Relaxed structures from a DFT study of one Ga atom on free-standing pristine monolayer InSe

They can include metastable forms and reference structures, such as a clean host or a free molecule. Learned potentials proposed many of the starting structures, and made any amorphous part.

A slab (GaIn32Se32, net moment 1 μB), relaxed in r2SCAN+rVV10:
65
Lattice="16.0297 0 0 -8.0149 13.8821 0 0 0 19" pbc="T T F"
Se 2.013 1.163 5.957
Se 6.02 1.156 6.023
Se 10.006 1.156 6.023
Se 14.013 1.163 5.96
Se 4.01 4.638 6.022
Se 8.013 4.627 6.032
Se 12.015 4.638 6.022
Se -0.001 4.656 5.981
Se -2.003 8.1 6.014
Se 2 8.099 6.013
Se 6.004 8.09 6.024
Se 10.023 8.09 6.022
Se -3.984 11.555 5.982
Se -0.001 11.567 6.014
Se 3.981 11.555 5.981
Se 8.014 11.557 5.957
In -0.001 2.326 7.19
In -6.002 12.72 7.191
In 6 12.718 7.191
In 4.002 2.312 7.26
In 8.012 2.318 7.309
In 12.023 2.313 7.261
In -2.003 5.79 7.284
In 1.999 5.791 7.285
In 6.013 5.782 7.308
In 10.013 5.783 7.308
In -4.003 9.254 7.285
In -0.001 9.255 7.293
In 3.999 9.255 7.284
In 8.014 9.26 7.261
In -2.001 12.721 7.286
In 1.999 12.721 7.286
In 0 2.37 9.973
In -5.964 12.697 9.975
In 5.962 12.695 9.974
In 8.013 2.318 10.103
In 4.069 2.351 10.064
In 11.956 2.352 10.064
In -2.009 5.792 10.077
In 2.005 5.793 10.078
In 6.013 5.782 10.102
In 10.013 5.782 10.102
In -4.003 9.247 10.078
In 4 9.248 10.077
In 8.014 9.183 10.065
In -0.001 9.255 10.086
In -1.996 12.724 10.079
In 1.994 12.724 10.079
Se 1.973 1.14 11.285
Se 14.055 1.139 11.282
Se -0.002 4.613 11.346
Se -4.022 11.575 11.347
Se 4.019 11.575 11.347
Se 8.014 11.603 11.288
Se 10.019 1.15 11.374
Se 6.007 1.15 11.374
Se 3.998 4.63 11.374
Se 8.013 4.627 11.384
Se 12.028 4.63 11.374
Se -2.006 8.097 11.364
Se 2.004 8.097 11.365
Se 6.005 8.103 11.372
Se 10.022 8.103 11.373
Se -0.001 11.57 11.366
Ga 16.025 0.003 13.043

A slab (GaIn32Se32, net moment 1 μB), relaxed in r2SCAN+rVV10:
65
Lattice="16.0297 0 0 -8.0149 13.8821 0 0 0 19" pbc="T T F"
Se 2.053 1.128 5.904
Se 13.974 1.128 5.906
Se -0.001 4.686 5.907
Se 6.022 1.153 6.004
Se 10.004 1.154 6.005
Se 4.018 4.635 5.985
Se 8.013 4.627 6.011
Se 12.008 4.635 5.983
Se -2.008 8.112 6.006
Se 2.006 8.111 6.005
Se 6.01 8.099 6.012
Se 10.017 8.099 6.012
Se -3.999 11.56 6.005
Se -0.001 11.568 5.998
Se 3.997 11.559 6.005
Se 8.014 11.555 5.985
In -0.001 2.313 7.003
In 4.008 2.316 7.236
In 12.018 2.317 7.236
In -2.009 5.785 7.236
In 2.006 5.786 7.238
In -6.013 12.724 7.236
In 6.011 12.722 7.237
In 8.012 2.318 7.29
In 6.014 5.787 7.283
In 10.013 5.787 7.282
In -4.013 9.253 7.291
In -0.001 9.262 7.28
In 4.009 9.253 7.291
In 8.014 9.251 7.284
In -1.998 12.722 7.279
In 1.996 12.722 7.278
In -0.001 2.312 9.768
In 4.047 2.35 10.035
In 11.979 2.351 10.035
In -2.059 5.802 10.035
In 2.055 5.802 10.037
In -6.024 12.672 10.036
In 6.02 12.671 10.036
In 8.013 2.317 10.084
In 6.027 5.795 10.078
In 9.999 5.794 10.077
In 8.014 9.234 10.079
In -4.01 9.253 10.084
In 0 9.259 10.07
In 4.009 9.253 10.084
In -2.001 12.722 10.069
In 1.998 12.722 10.069
Se 1.936 1.196 11.234
Se 14.091 1.195 11.232
Se -0.002 4.55 11.232
Se 5.995 1.157 11.347
Se 10.032 1.157 11.347
Se -1.998 8.084 11.349
Se 1.996 8.084 11.349
Se -4.017 11.581 11.348
Se 4.013 11.581 11.349
Se 4.013 4.631 11.352
Se 8.013 4.627 11.366
Se 12.014 4.631 11.353
Se 6.009 8.099 11.366
Se 10.019 8.098 11.366
Se -0.001 11.568 11.357
Se 8.014 11.561 11.353
Ga -0.002 2.317 13.096

A slab (GaIn32Se32, net moment 1 μB), relaxed in r2SCAN+rVV10:
65
Lattice="16.0297 0 0 -8.0149 13.8821 0 0 0 19" pbc="T T F"
Se 2.002 1.251 5.906
Se -3.958 11.575 5.905
Se 7.962 11.575 5.905
Se 6.021 1.2 5.982
Se 10.017 1.192 6.011
Se 14.012 1.2 5.982
Se -0.005 4.676 6.004
Se 4.009 4.677 6.003
Se 8.013 4.663 6.011
Se 12.022 4.664 6.011
Se -1.996 8.124 6.004
Se 2.002 8.134 5.999
Se 6 8.124 6.004
Se 10.017 8.121 5.983
Se 0.012 11.601 6.005
Se 3.993 11.601 6.004
In -6.013 12.761 7.003
In -0.005 2.35 7.236
In 4.009 2.351 7.236
In -4.01 9.288 7.235
In 8.014 9.288 7.235
In -2.003 12.764 7.235
In 6.008 12.764 7.235
In 8.017 2.352 7.281
In 12.017 2.352 7.282
In -2.008 5.818 7.29
In 2.002 5.827 7.278
In 6.013 5.818 7.29
In 10.017 5.816 7.282
In 0.004 9.287 7.278
In 4 9.287 7.278
In 2.003 12.765 7.291
In -6.012 12.759 9.767
In -0.054 2.367 10.035
In 4.058 2.368 10.036
In -4.02 9.236 10.035
In 8.024 9.237 10.035
In -1.964 12.798 10.035
In 5.968 12.798 10.035
In 8.03 2.359 10.077
In 12.003 2.36 10.077
In -2.007 5.819 10.084
In 2.002 5.825 10.068
In 6.012 5.819 10.083
In 10.017 5.8 10.077
In 0.002 9.289 10.068
In 4.002 9.288 10.068
In 2.003 12.764 10.084
Se 2.002 1.115 11.231
Se -4.075 11.642 11.233
Se 8.08 11.643 11.232
Se 0.006 4.65 11.348
Se 3.999 4.651 11.348
Se -2.013 8.147 11.348
Se 6.018 8.147 11.348
Se -0.017 11.605 11.347
Se 4.021 11.605 11.347
Se 6.016 1.197 11.352
Se 10.017 1.192 11.364
Se 14.017 1.197 11.352
Se 8.012 4.663 11.364
Se 12.022 4.664 11.365
Se 2.002 8.134 11.355
Se 10.017 8.126 11.351
Ga -6.014 12.761 13.095

A slab (GaIn32Se32, net moment 1 μB), relaxed in r2SCAN+rVV10:
65
Lattice="16.0297 0 0 -8.0149 13.8821 0 0 0 19" pbc="T T F"
Se 2.008 1.235 6.027
Se 14.019 1.235 6.027
Se 6.011 1.171 6.113
Se 10.015 1.172 6.113
Se 4.026 4.694 6.114
Se 8.013 4.66 6.126
Se 12.001 4.694 6.114
Se -3.977 11.549 6.068
Se 3.974 11.549 6.068
Se -0.001 11.571 6.105
Se -0.002 4.674 6.15
Se -2.029 8.125 6.157
Se 2.026 8.125 6.157
Se 6.121 8.202 6.413
Se 9.906 8.202 6.412
Se 8.014 11.572 6.376
In -5.899 12.832 7.336
In 5.897 12.831 7.335
In -0.001 2.327 7.359
In 8.013 2.337 7.388
In 4.003 2.36 7.352
In 12.024 2.359 7.352
In -2.022 5.811 7.423
In 2.019 5.811 7.423
In -0.001 9.271 7.408
In -2.004 12.728 7.375
In 2.002 12.729 7.375
In 6.026 5.782 7.455
In 10 5.782 7.454
In -3.99 9.308 7.479
In 3.987 9.308 7.479
In 8.014 9.385 7.88
In 4.009 2.339 10.141
In 12.017 2.339 10.141
In -5.796 12.848 10.097
In 5.791 12.848 10.096
In -0.002 2.311 10.151
In 8.013 2.311 10.173
In 5.989 5.693 10.225
In 10.036 5.692 10.224
In -2.02 5.791 10.209
In 2.015 5.79 10.209
In -0.001 9.253 10.195
In -1.999 12.711 10.165
In 1.994 12.712 10.165
In -3.991 9.267 10.262
In 3.988 9.267 10.262
In 8.014 9.125 10.739
Ga 8.012 12.051 11.258
Se 5.996 1.153 11.418
Se 10.03 1.154 11.418
Se -0.002 4.617 11.439
Se 2.022 1.221 11.46
Se 14.004 1.22 11.46
Se 3.976 4.584 11.5
Se 8.013 4.583 11.512
Se 12.049 4.583 11.499
Se -1.978 8.096 11.5
Se 1.975 8.095 11.501
Se -3.969 11.594 11.522
Se -0.002 11.575 11.457
Se 3.964 11.594 11.521
Se 5.85 7.926 11.586
Se 10.177 7.924 11.586
Se 8.016 10.595 12.973

A slab (GaIn32Se32, net moment 1 μB), relaxed in r2SCAN+rVV10:
65
Lattice="16.0297 0 0 -8.0149 13.8821 0 0 0 19" pbc="T T F"
Se 5.838 7.947 6.514
Se 10.258 7.904 6.46
Se 8.059 11.422 6.68
Se 6.019 1.12 6.833
Se 3.96 4.527 6.767
Se 12.121 4.501 6.814
Se 8.037 4.568 6.777
Se -1.933 8.063 6.814
Se 2.004 8.079 6.831
Se 10.082 1.118 6.911
Se 0.016 4.548 6.893
Se -4.034 11.579 6.907
Se 0.035 11.572 6.868
Se 14.096 1.031 7.027
Se 1.956 1.06 7.023
Se 4.093 11.601 6.968
In 8.072 8.912 7.514
In 5.981 5.733 7.971
In 10.093 5.729 7.974
In -4.01 9.176 7.99
In 4.061 9.202 8.048
In 4.027 2.269 8.13
In 8.032 2.278 8.102
In -1.983 5.755 8.115
In 2.03 5.753 8.095
In 0.025 9.25 8.125
In -1.983 12.709 8.141
In 12.08 2.255 8.218
In -6.125 12.564 8.192
In 2.028 12.702 8.208
In -0.004 2.296 8.284
In 6.131 12.598 8.322
Ga 7.717 11.295 10.207
In 8.073 8.69 10.274
In 5.994 5.79 10.764
In 10.046 5.812 10.767
In -4.052 9.27 10.779
In 4.073 9.309 10.838
In 8.022 2.308 10.885
In 4.061 2.399 10.904
In -2.009 5.848 10.904
In 2.034 5.844 10.878
In 0.011 9.302 10.907
In -2.021 12.756 10.924
In 12.005 2.45 10.999
In 1.972 12.727 10.992
In -0.047 2.437 11.07
In -6.063 12.889 11.078
In 5.662 13.21 11.204
Se 8.023 4.676 12.04
Se 6.137 8.13 11.979
Se 9.945 8.146 12.01
Se -2.047 8.182 12.126
Se 2.061 8.161 12.128
Se -4.062 11.559 12.129
Se 6.019 1.187 12.198
Se 10.011 1.194 12.217
Se 2.063 1.325 12.244
Se 4.046 4.707 12.163
Se 0.027 4.796 12.226
Se 11.979 4.784 12.202
Se -0.057 11.585 12.235
Se 3.914 11.511 12.303
Se 13.96 1.591 12.54
Se 7.829 12.138 12.485

A slab (GaIn32Se32, net moment 1 μB), relaxed in r2SCAN+rVV10:
65
Lattice="16.0297 0 0 -8.0149 13.8821 0 0 0 19" pbc="T T F"
Se 10.074 8.058 6.03
Se -3.948 11.535 6.031
Se 10.035 1.144 6.127
Se 1.993 1.195 6.074
Se 6.012 1.153 6.118
Se 4.001 4.628 6.113
Se 8.015 4.622 6.116
Se 12.059 4.581 6.117
Se 5.969 8.084 6.074
Se 0.057 11.555 6.117
Se 0.003 4.596 6.162
Se -1.973 8.077 6.153
Se 2.03 8.107 6.162
Se 14.049 1.014 6.411
Se 4.141 11.616 6.411
Se 8.007 11.572 6.375
In 8.042 9.11 7.336
In -5.873 12.771 7.339
In 3.999 2.314 7.383
In 8.023 2.305 7.39
In -1.999 5.759 7.426
In 2.009 5.779 7.414
In 6.005 5.787 7.382
In 10.048 5.768 7.355
In -4.005 9.25 7.365
In 0.021 9.258 7.427
In -1.976 12.702 7.357
In 0.044 2.305 7.483
In 12 2.303 7.455
In 4.034 9.216 7.483
In 1.999 12.745 7.457
In 6.112 12.665 7.875
In 10.027 5.771 10.144
In 8.002 9.004 10.098
In -1.992 12.718 10.146
In -5.807 12.856 10.101
In 3.988 2.331 10.172
In 8.001 2.318 10.175
In 11.941 2.379 10.225
In -2.016 5.773 10.212
In 1.991 5.788 10.202
In 5.982 5.786 10.172
In -4.022 9.26 10.158
In 0.002 9.266 10.213
In 1.904 12.757 10.227
In 0.009 2.326 10.266
In 3.999 9.236 10.267
In 5.886 12.795 10.734
Ga 8.422 11.326 11.26
Se 5.992 1.151 11.423
Se 8.007 4.642 11.422
Se -2.023 8.106 11.443
Se 2.034 1.185 11.528
Se 9.969 1.182 11.514
Se 4.001 4.627 11.466
Se -0.001 4.656 11.505
Se 11.987 4.676 11.501
Se 10.052 8.048 11.465
Se 1.977 8.079 11.505
Se 6.001 8.053 11.527
Se -3.952 11.559 11.466
Se -0.062 11.569 11.502
Se 13.944 1.384 11.587
Se 3.768 11.521 11.588
Se 7.16 12.061 12.97

A slab (GaIn32Se32, net moment 1 μB), relaxed in r2SCAN+rVV10:
65
Lattice="16.0297 0 0 -8.0149 13.8821 0 0 0 19" pbc="T T F"
Se 5.665 7.829 6.461
Se 7.61 11.132 6.512
Se 10.113 8.049 6.695
Se 9.986 1.153 6.801
Se 3.891 4.518 6.798
Se 7.984 4.606 6.781
Se 12.033 4.574 6.763
Se 1.84 8.041 6.773
Se 3.827 11.54 6.755
Se -0.092 11.566 6.836
Se 14.058 1.119 6.87
Se -0.054 4.553 6.873
Se -2.089 8.121 6.871
Se 1.997 1.075 6.988
Se 5.962 1.144 6.96
Se -4.103 11.666 7.021
In 7.768 8.721 7.789
In 3.92 9.157 7.93
In 5.89 12.604 7.92
In 5.9 5.706 8
In 10.03 5.76 8.007
In 8.014 2.327 8.114
In 12.001 2.289 8.076
In -2.054 5.774 8.091
In 1.948 5.753 8.096
In -0.07 9.256 8.122
In 1.898 12.734 8.096
In 0.007 2.271 8.22
In 3.967 2.329 8.232
In -4.091 9.289 8.16
In -2.003 12.711 8.235
In -5.554 13.064 8.725
Ga 8.394 11.457 8.794
In 4.02 9.264 10.716
In 8.06 9.426 10.673
In 10.022 5.821 10.792
In 6.029 5.866 10.782
In 6.202 12.713 10.807
In 8.034 2.35 10.897
In 12.022 2.343 10.859
In -2.016 5.812 10.873
In 2.014 5.821 10.884
In 0.01 9.297 10.905
In 2.028 12.767 10.87
In 0.066 2.354 11.009
In 4.014 2.41 11.025
In -3.994 9.33 10.95
In -1.948 12.728 11.029
In -5.748 12.95 11.486
Se 6.082 8.225 11.971
Se 9.942 8.16 12.031
Se 4.111 11.579 11.976
Se 14.026 1.133 12.094
Se 8.013 4.705 12.089
Se 11.997 4.661 12.131
Se 2.059 8.155 12.107
Se 6.048 1.209 12.223
Se 10.042 1.186 12.167
Se -0.009 4.71 12.185
Se 4.063 4.779 12.185
Se -1.992 8.111 12.167
Se 0.106 11.581 12.233
Se 8.115 11.684 12.318
Se 2.047 1.465 12.539
Se -3.795 11.497 12.484
